Relaxed structures: Al3Mo on amorphous SiO2

The learned potential PET-MAD made the oxide and the electrode by melting and quenching. DFT then relaxed the atoms toward forces of 0.1 eV/Å.

A periodic stack of oxide and electrode (Al56Mo18O68Si34), relaxed in r2SCAN:
176
Lattice="10.5 0 0 0 10.5 0 0 0 26.3271" pbc="T T T"
Si 1.802 7.47 0.068
O 6.071 7.871 0.096
O 1.316 5.928 0.24
O 3.532 1.929 0.283
Si 4.599 8.594 0.285
O 8.582 8.945 0.305
O 7.861 3.321 0.544
Si 2.333 2.713 1.022
Si 7.451 8.019 0.973
O 6.03 1.495 1.151
O 1.414 8.471 1.283
O 8.189 6.628 1.436
Si 7.378 2.212 1.697
O 1.341 1.741 1.837
O 4.271 8.716 1.852
O 8.484 1.06 2.051
O 2.994 3.771 2.064
O 6.941 8.728 2.321
Si 1.169 9.014 2.816
O 10.091 9.499 2.835
Si 5.44 8.861 2.921
Si 8.508 6.248 2.977
O 6.98 2.866 3.135
Si 9.159 0.262 3.329
Si 1.306 1.361 3.416
O 9.713 5.18 3.425
O 1.942 10.342 3.398
O 5.437 10.302 3.619
Si 3.118 3.742 3.689
O 7.143 5.773 3.72
O 1.779 7.781 3.695
O 5.183 7.633 3.904
O 10.277 1.278 3.972
O 9.178 7.388 3.993
O 4.597 3.313 4.15
O 2.117 2.539 4.199
O 2.814 5.252 4.212
O 7.997 10.361 4.422
Si 6.105 2.884 4.515
Si 9.888 6.131 4.816
Si 2.302 6.689 4.784
Si 6.425 10.449 4.911
Si 7.157 5.515 5.344
O 6.168 1.484 5.361
O 6.706 3.981 5.547
O 0.844 6.297 5.478
Si 5.117 7.707 5.509
O 3.501 7.344 5.73
O 8.711 5.678 5.867
O 5.835 9.19 5.856
O 6.101 6.531 6.065
Al 9.658 2.46 8.122
Al 0.034 4.893 8.24
Al 3.717 0.362 8.372
Al 1.551 1.632 8.474
Al 8.725 9.53 8.522
Al 6.167 3.358 8.641
Al 0.89 7.299 8.802
Al 6.012 9.678 8.797
Al 8.68 6.872 9.107
Al 3.67 7.843 9.113
Al 3.647 3.235 9.201
Al 6.268 5.801 9.403
Al 7.666 1.4 9.452
Al 2.37 5.393 9.528
Al 1.611 9.707 9.501
Mo 8.521 4.23 9.88
Mo 10.047 0.717 10.24
Al 0.543 3.243 10.28
Al 5.232 1.55 10.41
Mo 10.045 8.469 10.742
Mo 5.683 7.881 10.805
Mo 10.409 5.703 10.978
Al 3.825 9.741 11.031
Al 7.564 9.623 11.057
Mo 2.656 1.61 11.235
Al 4.315 5.724 11.392
Mo 2.236 7.364 11.446
Al 6.48 3.882 11.463
Al 7.846 6.503 11.603
Al 2.033 4.255 12.083
Al 1.321 9.85 12.135
Mo 7.991 1.593 12.275
Al 0.327 1.895 12.561
Al 8.831 4.143 12.584
Mo 5.604 0.391 12.76
Al 4.315 2.979 12.832
Al 4.317 8.05 12.981
Mo 9.339 9.998 12.952
Al 0.106 7.491 13.146
Mo 5.952 5.661 13.429
Al 6.934 8.4 13.532
Al 3.071 0.532 13.6
Mo 2.511 6.195 13.882
Al 6.762 3.234 14.144
Mo 0.344 4.639 14.056
Al 8.456 6.312 14.362
Mo 2.025 2.825 14.466
Mo 9.26 2.214 14.623
Al 0.612 0.317 14.733
Mo 2.279 8.677 14.705
Al 7.375 0.355 14.787
Mo 4.871 9.732 14.983
Al 4.2 4.428 15.11
Mo 9.298 8.802 15.203
Al 4.786 1.833 15.257
Al 4.81 7.169 15.279
Al 0.451 6.806 15.667
Al 9.19 4.384 16.092
Al 6.496 5.333 16.138
Al 2.685 0.603 16.375
Al 1.899 4.694 16.415
Al 6.882 8.85 16.604
Al 0.566 2.468 16.704
Al 7.274 2.536 16.718
Al 9.308 0.475 16.91
Al 3.5 8.566 17.149
Al 0.813 9.147 17.068
Al 8.685 6.934 17.154
Al 5.097 0.278 17.436
Al 3.979 5.859 17.43
Al 1.512 6.832 18.226
Al 7.356 0.474 18.445
Al 7.692 4.742 18.388
Al 10.378 4.862 18.453
O 2.869 9.7 20.148
O 2.905 2.059 20.273
O 4.195 4.556 20.292
O 7.384 0.418 20.393
O 4.608 7.302 20.479
O 9.492 9.114 20.543
Si 2.505 0.621 20.91
O 5.361 2.283 20.918
Si 4.061 8.811 20.852
O 5.17 10.028 20.947
Si 3.939 3.096 20.996
O 0.895 0.587 21.054
Si 6.005 0.873 21.274
Si 4.5 5.851 21.269
Si 8.171 9.732 21.291
Si 10.445 9.94 21.634
O 7.088 8.71 21.907
O 5.791 5.348 22.195
O 3.221 5.932 22.279
O 9.103 0.066 22.363
O 3.273 0.61 22.38
O 3.499 8.545 22.356
O 3.392 3.389 22.514
O 6.674 1.052 22.736
O 0.725 9.012 22.688
Si 3.656 9.823 23.326
Si 3.126 4.751 23.395
Si 6.486 8.59 23.443
O 5.247 9.65 23.743
Si 5.846 5.58 23.846
O 5.838 7.192 23.829
Si 6.991 1.582 24.238
O 7.977 2.86 24.224
O 1.701 4.821 24.158
O 7.883 8.739 24.23
Si 0.978 9.239 24.273
O 4.426 4.965 24.39
O 2.476 9.878 24.451
O 7.077 5.101 24.821
O 5.551 1.855 24.938
O 10.227 10.074 24.891
O 0.988 7.84 25.042
O 7.772 0.555 25.216
Si 8.676 9.731 25.227
Si 8.184 3.993 25.381
O 9.717 4.597 25.364
Si 0.853 4.717 25.562
O 3.398 7.672 26.034
O 1.386 3.368 26.238
O 4.684 10.142 26.154
Si 4.945 1.232 26.319

A periodic stack of oxide and electrode (Al56Mo18O68Si34), relaxed in r2SCAN:
176
Lattice="10.5 0 0 0 10.5 0 0 0 27.1655" pbc="T T T"
O 1.58 6.483 0.036
O 3.911 0.689 0.137
O 2.926 4.264 0.638
O 5.514 9.192 0.84
Si 6.913 8.409 0.975
O 10.226 8.125 1.085
O 8.05 9.491 1.321
Si 0.703 6.866 1.356
Si 4.509 10.346 1.361
O 10.354 5.529 1.745
O 10.279 0.224 1.787
O 1.894 2.008 1.8
Si 2.673 3.437 2.045
Si 9.519 9.305 1.962
O 3.235 9.525 1.954
O 6.776 7.249 2.133
O 5.263 0.941 2.287
Si 0.515 1.477 2.516
O 10.093 2.842 2.589
O 1.67 7.396 2.553
O 4.046 3.16 2.836
O 4.219 7.171 2.803
Si 0.075 4.381 2.889
Si 2.99 8.241 2.914
O 1.7 4.302 3.027
Si 5.696 7.567 3.3
Si 4.854 1.917 3.518
O 9.311 8.796 3.491
O 5.797 9.207 3.598
O 0.869 0.831 3.962
O 9.806 4.92 4.179
O 6.083 2.53 4.367
O 2.938 8.871 4.396
O 3.898 1.001 4.462
O 5.977 7.255 4.894
Si 9.067 8.664 5.095
O 7.343 4.741 5.218
Si 6.084 8.9 5.2
Si 3.488 10.149 5.247
Si 8.828 5.411 5.359
Si 0.703 0.451 5.531
O 9.006 7.048 5.471
Si 6.895 3.177 5.639
O 7.609 9.256 5.589
O 10.205 9.652 5.731
O 8.339 2.409 5.796
O 4.861 9.607 6.017
O 2.18 0.049 6.127
O 0.25 1.848 6.216
O 9.424 4.617 6.699
Si 9.529 2.735 6.886
O 6.121 3.005 7.024
Al 3.443 4.124 8.314
Al 9.477 5.047 8.532
Al 5.963 2.262 8.678
Mo 0.927 3.136 8.834
Al 1.499 5.865 8.792
Al 7.445 8.114 8.848
Al 1.478 0.039 9.022
Al 5.791 5.516 9.026
Al 9.474 9.885 9.227
Al 4.769 10.094 9.257
Al 8.892 2.073 9.352
Al 2.76 8.192 9.492
Al 3.192 1.853 9.577
Al 10.022 7.341 9.75
Mo 7.13 0.139 9.959
Mo 7.853 5.876 10.421
Al 3.684 6.048 10.457
Mo 5.45 7.859 10.511
Al 4.648 3.66 10.677
Mo 2.01 4.117 10.85
Al 0.764 1.632 10.953
Mo 7.236 3.397 11.036
Al 9.877 4.225 10.987
Al 8.008 8.525 11.267
Mo 0.674 9.262 11.32
Mo 3.017 10.189 11.302
Al 5.326 1.284 11.4
Al 1.437 6.7 11.604
Al 8.851 0.555 11.764
Al 5.847 5.613 12.051
Al 2.87 2.184 12.388
Al 9.389 6.504 12.485
Al 5.889 9.606 12.46
Al 4.314 7.52 12.936
Al 8.741 2.669 13.223
Al 0.836 3.631 13.237
Al 3.078 5.007 13.155
Mo 0.6 0.498 13.281
Al 5.754 3.106 13.271
Mo 7.053 7.502 13.474
Al 9.38 8.943 13.538
Mo 4.117 0.597 13.888
Al 2.311 9.101 13.893
Al 7.609 5.005 13.954
Al 1.006 6.727 14.207
Al 6.595 0.827 14.693
Mo 5.092 5.318 14.665
Al 3.977 3.031 15.08
Mo 4.93 8.922 15.131
Mo 9.28 0.836 15.156
Al 1.643 1.934 15.163
Mo 9.246 6.599 15.318
Al 9.808 3.895 15.356
Al 3.217 6.957 15.528
Mo 7.795 9.154 15.578
Al 0.166 9.037 15.75
Mo 1.922 4.721 15.781
Al 6.641 6.782 15.994
Al 6.515 3.72 16.419
Al 4.207 0.693 16.64
Al 2.855 9.041 17.118
Al 4.305 5.151 17.242
Al 0.736 6.534 17.182
Al 0.855 0.878 17.433
Al 8.892 2.385 17.435
Al 6.686 1.095 17.454
Al 2.857 2.722 17.481
Al 8.53 5.059 17.58
Mo 8.722 7.613 17.55
Al 6.156 8.927 17.689
Al 8.922 10.226 17.731
Al 0.514 3.758 17.906
Al 0.585 8.863 18.394
Al 6.3 6.325 18.649
O 0.622 3.764 19.915
O 2.856 2.631 20.742
O 6.415 6.066 20.745
O 5.294 1.32 20.917
Si 1.276 2.609 20.996
O 0.676 1.116 21.109
O 0.413 8.846 21.114
Si 0.056 4.684 21.211
O 8.943 4.718 21.176
Si 4.303 2.544 21.427
O 5.03 3.97 21.441
O 0.611 6.179 21.486
Si 7.893 5.894 21.557
O 8.729 7.267 21.62
Si 10.323 7.539 21.904
Si 0.526 10.255 21.98
Si 5.601 5.319 22.077
O 0.76 3.596 22.217
Si 5.205 0.652 22.423
O 4.453 9.723 22.534
O 9.624 10.228 22.83
O 4.164 1.866 22.92
O 7.048 5.331 22.863
O 1.836 10.088 22.915
O 4.455 5.949 23
O 6.567 0.716 23.284
O 10.422 7.89 23.507
Si 3.192 9.496 23.563
O 3.059 7.924 23.927
Si 9.456 9.112 24.038
O 8.017 8.392 24.242
O 0.203 1.989 24.348
Si 4.109 6.769 24.38
O 5.502 7.489 24.808
Si 6.656 0.875 24.913
O 3.551 10.291 24.906
O 8.119 1.479 25.298
Si 6.783 8.341 25.305
O 9.862 10.018 25.336
Si 9.717 1.16 25.411
O 5.365 1.724 25.415
O 3.454 5.787 25.514
O 6.443 9.903 25.542
O 2.655 2.143 25.57
Si 1.117 2.623 25.596
Si 3.878 1.114 25.774
O 1.248 4.233 25.784
Si 2.332 5.186 26.577
O 0.058 1.865 26.659
O 7.24 7.705 26.717

A periodic stack of oxide and electrode (Al56Mo18O68Si34), relaxed in r2SCAN:
176
Lattice="10.5 0 0 0 10.5 0 0 0 27.5979" pbc="T T T"
O 3.599 6.329 0.021
O 0.756 1.631 0.247
Si 3.058 4.834 0.248
Si 1.505 9.054 0.385
O 0.971 7.59 0.719
O 1.514 4.992 0.753
Si 0.34 6.117 0.755
O 3.882 3.937 1.341
Si 3.926 2.3 1.404
O 6.478 7.868 1.377
O 1.363 10.025 1.675
Si 1.139 1.139 1.755
O 2.545 1.841 2.131
O 9.887 6.122 2.054
O 5.142 1.631 2.228
O 7.042 10.243 2.534
O 10.448 1.488 2.807
Si 6.899 8.614 2.75
Si 6.211 0.965 3.244
O 8.355 8.012 3.254
Si 9.459 6.803 3.455
O 5.58 8.377 3.721
O 7.037 2.233 3.845
O 3.196 10.058 4.211
O 8.684 5.657 4.284
O 0.374 7.073 4.295
Si 10.334 1.912 4.378
O 10.338 3.535 4.482
O 5.603 0.236 4.57
Si 4.666 9.395 4.628
O 1.179 1.302 5.009
O 8.983 1.437 5.217
O 4.677 4.122 5.347
Si 9.42 4.621 5.277
Si 2.54 0.543 5.364
Si 7.608 2.366 5.371
O 2.345 5.329 5.536
Si 1.11 6.436 5.645
O 3.677 1.643 5.739
O 8.185 3.787 5.917
O 4.298 8.677 6.034
Si 4.737 2.726 6.218
O 6.269 2.188 6.347
O 10.395 5.495 6.258
Si 3.689 4.95 6.364
O 1.767 7.639 6.491
O 2.216 10.159 6.664
Si 2.931 8.721 7.035
O 4.149 6.122 7.306
O 3.881 3.541 7.482
Al 7.709 6.218 8.625
Al 9.367 1.445 8.909
Al 4.402 6.386 9.031
Al 6.21 8.212 9.091
Al 8.153 9.805 9.123
Al 7.968 3.725 9.162
Al 10.03 7.133 9.255
Al 3.353 3.502 9.376
Al 3.741 9.146 9.429
Al 1.262 1.94 9.672
Al 1.027 4.823 9.97
Al 1.991 7.342 9.994
Al 6.835 1.803 10.322
Al 0.068 9.448 10.38
Al 3.57 0.902 10.831
Al 6.319 5.398 10.769
Al 9.055 5.356 10.999
Mo 8.169 7.948 11.118
Al 6.091 9.872 11.117
Al 9.649 2.709 11.231
Mo 3.455 5.437 11.299
Al 4.863 3.154 11.7
Mo 8.538 0.35 11.776
Al 5.447 7.571 12.024
Mo 2.319 9.074 11.969
Mo 0.944 0.815 12.183
Al 1.704 3.462 12.187
Mo 0.672 6.692 12.23
Mo 7.471 3.616 12.483
Al 9.975 9.05 12.946
Al 6.176 1.218 13.046
Mo 8.136 6.663 13.13
Al 5.758 5.423 13.329
Al 9.735 4.471 13.444
Mo 4.41 9.593 13.351
Mo 3.366 1.386 13.499
Al 3.694 4.169 13.628
Al 7.287 9.352 13.602
Al 3.315 6.976 13.669
Al 8.823 1.854 13.772
Al 1.719 10.076 14.421
Mo 1.481 4.939 14.484
Mo 0.78 7.57 14.584
Al 0.899 2.149 14.679
Mo 5.832 3.099 14.782
Mo 5.975 7.537 15.043
Al 7.429 5.165 15.202
Mo 9.754 0 15.283
Al 8.732 8.086 15.494
Al 4.949 0.666 15.55
Al 3.201 3.068 15.696
Mo 9.118 3.288 15.889
Al 9.926 5.771 15.851
Al 3.501 8.724 15.857
Al 4.795 5.236 15.951
Al 7.474 1.229 16.066
Al 2.12 6.438 16.736
Mo 2.41 0.895 16.757
Al 0.966 3.808 16.827
Mo 6.624 9.289 16.774
Al 0.969 9.222 16.91
Al 6.939 3.573 17.332
Al 10.383 1.426 17.429
Al 7.439 6.848 17.62
Al 4.702 2.446 17.673
Al 4.816 7.336 17.715
Al 8.92 9.7 17.991
Al 4.318 10.152 17.957
Al 10.215 7.235 18.145
Al 9.139 4.76 18.205
Al 3.805 5.104 18.577
Al 6.608 0.822 18.67
Al 2.313 2.699 18.669
Al 1.239 5.179 19.026
O 6.521 1.376 20.321
Si 9.804 0.468 20.45
O 10.394 2.036 20.729
O 0.401 9.876 21.078
O 0.644 7.166 21.369
O 8.565 0.394 21.54
O 0.972 4.441 21.496
Si 6.971 0.701 21.694
O 6.137 9.798 21.881
Si 0.233 3.006 21.966
Si 0.457 8.635 22.116
Si 1.065 5.887 22.298
O 9.453 3.491 22.877
O 2.528 6.222 22.923
O 9.539 8.55 22.879
O 1.225 2.213 22.986
O 6.662 1.575 23.06
O 4.382 8.119 23.076
O 1.741 8.706 23.143
Si 5.676 9.07 23.253
O 10.487 5.799 23.499
Si 2.922 7.661 23.61
O 6.972 8.197 23.741
Si 9.814 4.472 24.142
Si 8.525 8.539 24.117
O 5.258 10.264 24.294
Si 5.912 1.256 24.471
Si 1.091 2.273 24.604
O 8.521 10.006 24.786
O 4.889 2.431 24.92
O 0.492 3.736 24.99
O 8.572 4.916 25.069
O 0.064 1.205 25.214
O 2.983 7.487 25.226
O 9.06 7.493 25.214
O 2.469 1.89 25.302
O 6.843 1.159 25.794
Si 3.724 2.562 26.038
Si 8.708 6.192 26.084
Si 7.885 0.009 26.19
O 3.29 4.08 26.417
O 5.25 7.935 26.52
Si 0.011 0.7 26.74
Si 3.688 7.645 26.682
O 0.633 9.707 26.788
O 7.376 6.505 26.933
O 7.371 9.221 26.985
O 9.935 5.845 27.056
O 8.965 0.684 27.168
O 4.037 1.801 27.446
Si 6.611 7.869 27.369
O 3.033 8.891 27.484

A periodic stack of oxide and electrode (Al56Mo18O68Si34), relaxed in r2SCAN:
176
Lattice="10.5 0 0 0 10.5 0 0 0 26.6084" pbc="T T T"
Si 1.524 2.917 0.04
O 3.567 9.366 0.036
Si 7.485 4.588 0.271
O 6.203 5.565 0.312
Si 4.702 6.018 0.709
O 0.126 3.35 0.751
O 8.809 5.328 0.824
O 8.539 9.938 0.957
O 2.662 2.678 1.125
O 7.282 3.288 1.213
O 0.82 5.843 1.327
Si 10.157 4.725 1.475
O 4.654 7.436 1.512
Si 3.573 8.655 1.509
O 4.055 4.884 1.642
O 2.108 8.077 1.847
O 5.018 2.464 2.109
Si 3.696 3.392 2.131
O 9.975 7.995 2.066
Si 0.862 7.173 2.258
Si 9.28 9.431 2.294
Si 6.512 2.857 2.565
O 3.915 9.767 2.607
O 10.402 10.422 2.857
O 9.927 4.54 3.077
O 7.351 1.704 3.347
O 8.082 9.38 3.393
O 3.028 3.553 3.583
O 6.353 4.097 3.629
O 7.355 6.857 3.679
O 0.812 2.125 3.754
O 0.917 6.617 3.792
Si 7.096 8.403 4.14
Si 4.374 9.95 4.144
Si 0.2 0.711 4.25
Si 0.117 5.309 4.34
O 5.623 8.901 4.319
O 4.842 0.984 4.366
Si 1.894 2.999 4.593
Si 7.88 1.612 4.902
O 9.277 0.896 5.011
Si 7.889 6.37 5.149
Si 6.559 3.95 5.238
O 1.082 4.313 5.161
O 1.104 0.007 5.33
O 9.38 5.838 5.274
O 3.309 9.674 5.289
O 7.964 3.151 5.439
O 2.533 2.07 5.72
O 7.721 7.98 5.704
O 6.783 5.436 5.847
O 6.823 0.88 5.915
Si 5.249 1.44 5.896
O 5.375 3.089 5.912
Si 2.551 0.417 6.206
O 4.258 0.793 6.945
Al 8.204 8.563 7.389
Al 0.019 8.555 8.38
Al 1.702 0.321 8.495
Al 9.089 6.121 8.738
Al 4.841 3.959 9.007
Al 6.33 6.047 9.031
Al 1.256 6.323 8.999
Al 7.968 0.158 9.243
Al 10.07 2.107 9.179
Al 4.852 8.508 9.375
Al 7.867 3.828 9.532
Al 2.33 4.044 9.828
Mo 7.64 8.218 9.795
Mo 3.782 6.212 9.947
Al 5.952 1.9 10.017
Mo 2.167 8.62 10.066
Al 3.73 0.312 10.316
Mo 10.315 4.515 10.579
Al 10.428 10.177 10.615
Mo 1.482 1.809 10.781
Mo 9.932 7.487 10.886
Mo 8.477 1.744 11.153
Al 8.084 5.784 11.221
Mo 6.103 9.995 11.193
Al 5.9 7.103 11.431
Mo 5.953 4.346 11.521
Al 1.73 6.483 11.605
Al 3.802 2.627 11.742
Mo 3.795 8.476 11.978
Al 8.405 9.709 12.16
Al 2.116 10.361 12.426
Al 1.532 3.788 12.568
Al 6.333 2.13 12.659
Al 3.934 5.804 12.683
Al 8.644 3.703 12.783
Al 0.18 8.63 13.009
Al 10.305 1.156 13.098
Al 10.373 5.624 13.073
Al 4.53 0.335 13.182
Al 8.471 7.305 13.327
Mo 6.503 5.564 13.727
Al 5.993 8.553 13.699
Al 2.439 7.708 14.041
Mo 2.43 1.864 14.163
Mo 7.081 0.38 14.285
Al 4.308 3.875 14.276
Mo 1.949 5.234 14.799
Al 0.233 3.112 15.015
Mo 8.996 9.364 14.951
Al 1.225 10.107 14.951
Al 7.465 2.785 15.096
Mo 8.892 4.962 15.146
Mo 4.649 6.74 15.242
Mo 4.025 9.521 15.34
Al 4.939 1.574 15.541
Al 10.339 7.14 15.487
Al 7.492 7.155 15.673
Al 6.267 4.745 16.369
Al 6.336 9.456 16.435
Al 2.766 3.182 16.552
Al 2.237 7.453 16.561
Al 8.457 0.749 16.764
Al 2.76 0.586 17.005
Al 0.572 4.959 17.083
Al 3.703 5.396 17.349
Al 0.168 9.647 17.253
Al 8.814 3.289 17.385
Al 0.593 1.896 17.456
Al 8.564 5.832 17.832
Al 8.376 8.63 17.829
Al 4.162 8.661 17.846
Al 6.047 6.905 18.021
Al 0.187 7.313 18.566
Al 2.634 6.991 19.185
O 5.085 4.263 19.812
O 7.655 3.715 20.768
O 2.764 2.681 20.886
O 0.013 3.768 20.877
Si 3.899 3.902 20.924
Si 6.229 4.468 21.02
O 2.627 4.993 21.08
O 9.19 1.571 21.227
O 0.101 9.683 21.265
Si 9.056 3.179 21.432
Si 1.564 3.735 21.414
O 6.535 6.029 21.383
O 8.708 7.551 21.502
Si 9.905 0.437 22.116
O 5.089 3.874 22.097
Si 9.736 8.601 22.175
Si 7.46 6.927 22.366
O 8.904 9.87 22.872
O 1.402 3.53 23.005
O 8.835 3.481 23.002
O 6.717 8.19 23.056
O 0.357 1.127 23.228
O 0.095 7.817 23.299
O 8.04 5.968 23.521
O 2.282 5.767 23.783
Si 8.734 4.641 24.124
Si 1.303 4.567 24.224
O 4.988 10.034 24.215
O 3.288 8.088 24.286
Si 6.342 9.078 24.357
O 10.263 4.981 24.521
Si 0.531 0.696 24.792
Si 0.38 8.285 24.837
O 1.149 9.711 24.803
Si 2.7 6.76 24.969
O 7.405 9.982 25.115
Si 4.235 8.985 25.228
O 7.833 4.133 25.358
O 9.598 0.686 25.527
O 5.627 8.115 25.479
O 1.94 4.075 25.61
O 1.288 7.228 25.635
O 9.485 8.496 25.613
O 1.454 1.625 25.692
O 3.743 6.162 26.02
Si 8.742 9.898 25.973

A periodic stack of oxide and electrode (Al56Mo18O68Si34), relaxed in r2SCAN:
176
Lattice="10.5 0 0 0 10.5 0 0 0 27.056" pbc="T T T"
O 1.017 1.518 0.331
Si 0.34 5.804 0.284
Si 0.047 2.834 0.52
O 4.246 7.779 0.798
O 7.049 9.303 0.78
O 0.52 4.318 0.924
O 0.55 9.466 0.94
Si 5.139 4.832 1.431
O 10.479 6.921 1.408
O 6.366 5.958 1.58
O 9.439 2.485 1.663
O 3.699 5.489 1.794
Si 0.664 8.265 2.04
Si 3.632 7.103 2.133
Si 7.046 9.688 2.327
O 2.18 7.783 2.389
O 5.626 0.018 2.451
O 8.473 10.415 2.632
O 5.782 3.947 2.678
O 8.45 4.679 2.758
Si 6.923 5.139 2.904
Si 9.215 3.294 3.051
O 6.926 8.47 3.396
O 10.43 8.864 3.378
O 4.539 7.32 3.451
Si 9.682 10.279 3.736
O 0.363 0.945 3.818
O 0.158 3.547 3.758
Si 4.97 0.357 3.874
O 3.671 1.297 4.03
O 8.329 2.444 4.108
O 6.714 6.01 4.236
Si 5.962 7.458 4.236
O 6.199 1.064 4.657
Si 0.607 2.324 4.729
O 4.569 9.597 4.803
O 8.889 0.036 5.161
O 2.047 2.665 5.343
Si 8.639 1.63 5.499
Si 3.233 1.601 5.602
O 5.83 7.808 5.831
O 10.07 2.216 5.992
Si 6.007 1.384 6.218
O 4.605 2.202 6.348
Si 4.853 9.041 6.344
O 2.686 0.389 6.488
O 7.476 1.949 6.602
O 5.866 10.421 6.993
Al 8.011 5.272 7.764
Al 2.863 9.642 7.765
Al 10.135 6.46 8.53
Al 2.168 7.291 8.496
Al 1.353 2.44 8.74
Al 7.814 7.717 8.698
Al 5.813 0.02 8.909
Al 1.853 4.827 8.874
Al 5.943 5.899 9.185
Al 7.093 3.514 9.413
Al 4.288 3.566 9.35
Al 0.414 0.272 9.539
Al 9.705 4.008 9.612
Al 4.633 8.223 9.733
Al 3.315 0.952 9.862
Al 8.211 1.02 10.127
Al 9.794 8.463 10.345
Mo 2.101 9.032 10.448
Mo 3.603 5.894 10.487
Mo 7.1 9.203 10.653
Mo 5.66 1.869 10.786
Mo 8.669 6.044 10.913
Al 0.958 6.488 11.009
Al 0.264 2.288 11.316
Al 2.855 3.264 11.464
Al 6.163 6.929 11.58
Al 4.643 10.013 11.632
Mo 8.166 3.123 11.783
Al 5.496 4.321 11.9
Mo 9.83 0.036 12.062
Al 1.984 0.427 12.288
Al 3.274 7.729 12.344
Al 7.228 0.577 12.56
Al 10.239 4.413 12.641
Al 8.545 8.163 12.644
Al 0.86 8.664 12.975
Al 4.246 1.582 13.13
Al 2.383 5.314 13.102
Al 7.611 5.456 13.264
Al 6.069 8.784 13.464
Mo 1.553 2.684 13.764
Mo 4.822 6.227 13.784
Al 9.348 1.884 13.874
Mo 6.466 2.767 13.993
Al 10.072 6.457 14.127
Mo 3.576 9.608 14.172
Mo 4.173 3.815 14.604
Mo 0.891 0.239 14.734
Mo 8.307 9.939 14.761
Mo 2.113 7.45 14.859
Mo 5.944 0.559 15.138
Mo 9.087 4.164 15.141
Mo 7.723 7.428 15.261
Al 1.203 4.846 15.478
Al 3.163 1.385 15.64
Al 6.412 5.095 15.648
Al 10.31 8.456 15.626
Al 5.066 8.007 15.759
Al 8.041 1.919 16.245
Al 3.663 5.779 16.272
Al 0.378 2.479 16.366
Al 2.115 9.49 16.692
Al 5.487 2.698 16.825
Al 9.913 0.116 17.004
Al 9.353 5.976 16.952
Al 7.054 9.457 17.064
Al 2.837 3.476 17.329
Al 4.507 10.22 17.307
Al 1.368 6.964 17.449
Al 6.863 6.819 17.841
Al 7.752 4.093 17.865
Al 9.143 8.273 18.102
Al 3.835 7.637 18.185
Al 5.004 4.962 18.409
O 8.414 3.865 19.77
O 0.321 5.206 20.205
O 0.368 2.469 20.256
Si 10.002 3.818 20.459
O 1.554 0.075 21.23
O 1.574 7.708 21.268
Si 7.793 4.246 21.359
Si 1.014 6.14 21.416
Si 0.656 1.434 21.51
O 7.738 5.849 21.511
O 8.678 8.297 21.582
O 9.663 0.716 21.721
O 6.474 3.514 21.905
O 9.253 3.756 21.942
O 2.148 5.093 21.942
Si 1.464 9.156 22.085
Si 8.736 6.843 22.347
Si 9.149 9.735 22.265
O 10.263 6.316 22.41
O 1.419 2.497 22.588
O 3.939 3.266 22.807
Si 2.4 3.814 22.94
O 0.046 9.205 22.919
O 7.767 10.05 23.02
Si 5.507 2.999 23.147
O 2.527 9.345 23.291
O 5.855 1.417 23.395
O 8.29 6.724 23.89
Si 7.134 0.631 24.02
O 8.32 1.705 24.329
O 2.198 4.582 24.4
O 5.88 3.794 24.492
O 1.631 7.335 24.562
Si 2.066 8.915 24.796
Si 2.366 6.008 25.199
O 3.927 6.401 25.447
O 6.851 10.349 25.41
Si 8.424 6.497 25.49
O 1.004 9.949 25.492
O 5.833 8.05 25.809
O 3.359 8.96 25.751
Si 8.662 1.948 25.889
O 7.319 5.39 25.93
Si 6.468 4.015 25.983
O 8.337 8.027 26.041
O 9.856 3.008 26.108
O 9.807 5.913 26.098
Si 4.333 7.769 26.247
Si 7.053 8.982 26.28
O 9.289 0.542 26.523
O 7.322 2.7 26.467
O 1.806 6.007 26.711
Si 0.357 0.095 26.851
O 5.225 4.15 27.031
